Relaxed structures: P63/mmc MoSe2(0001) on P63/mmc InGaO3(0001)

2 cells of MoSe2(0001) on 2 of InGaO3(0001), with [11-20] along [2-1-10]; the film is strained by +0.4% and +0.4% in the plane and +0.1% along its normal. The learned potential PET-MAD placed the film on the substrate, for up to three pairs of terminations. DFT then relaxed up to 6 Å on each side of the interface, with the rest of the substrate held and the rest of the film rigid, and the same atoms of each slab alone.

The strained slab of P63/mmc MoSe2(0001) alone (8 Mo and 16 Se atoms), relaxed in r2SCAN+rVV10:
24
Lattice="-1.6608 2.8765 0 -4.9823 -2.8765 0 0 0 38.4" pbc="T T F"
Se -4.87 -0.887 7.677
Se -1.549 -0.887 7.677
Mo -3.209 -1.845 9.328
Mo -1.549 1.031 9.328
Se -4.87 -0.887 10.979
Se -1.549 -0.887 10.979
Se -4.871 -2.792 14.238
Se -3.21 0.085 14.238
Mo -3.21 -1.833 15.895
Mo -1.549 1.044 15.895
Se -4.871 -2.79 17.551
Se -3.21 0.086 17.551
Se -3.208 -1.832 20.804
Se -1.547 1.044 20.804
Mo -4.869 -2.791 22.459
Mo -3.208 0.086 22.459
Se -3.208 -1.833 24.114
Se -1.548 1.043 24.114
Se -4.876 -2.789 27.403
Se -3.215 0.087 27.403
Mo -3.216 -1.831 29.05
Mo -1.555 1.046 29.05
Se -4.877 -2.789 30.701
Se -3.216 0.087 30.701
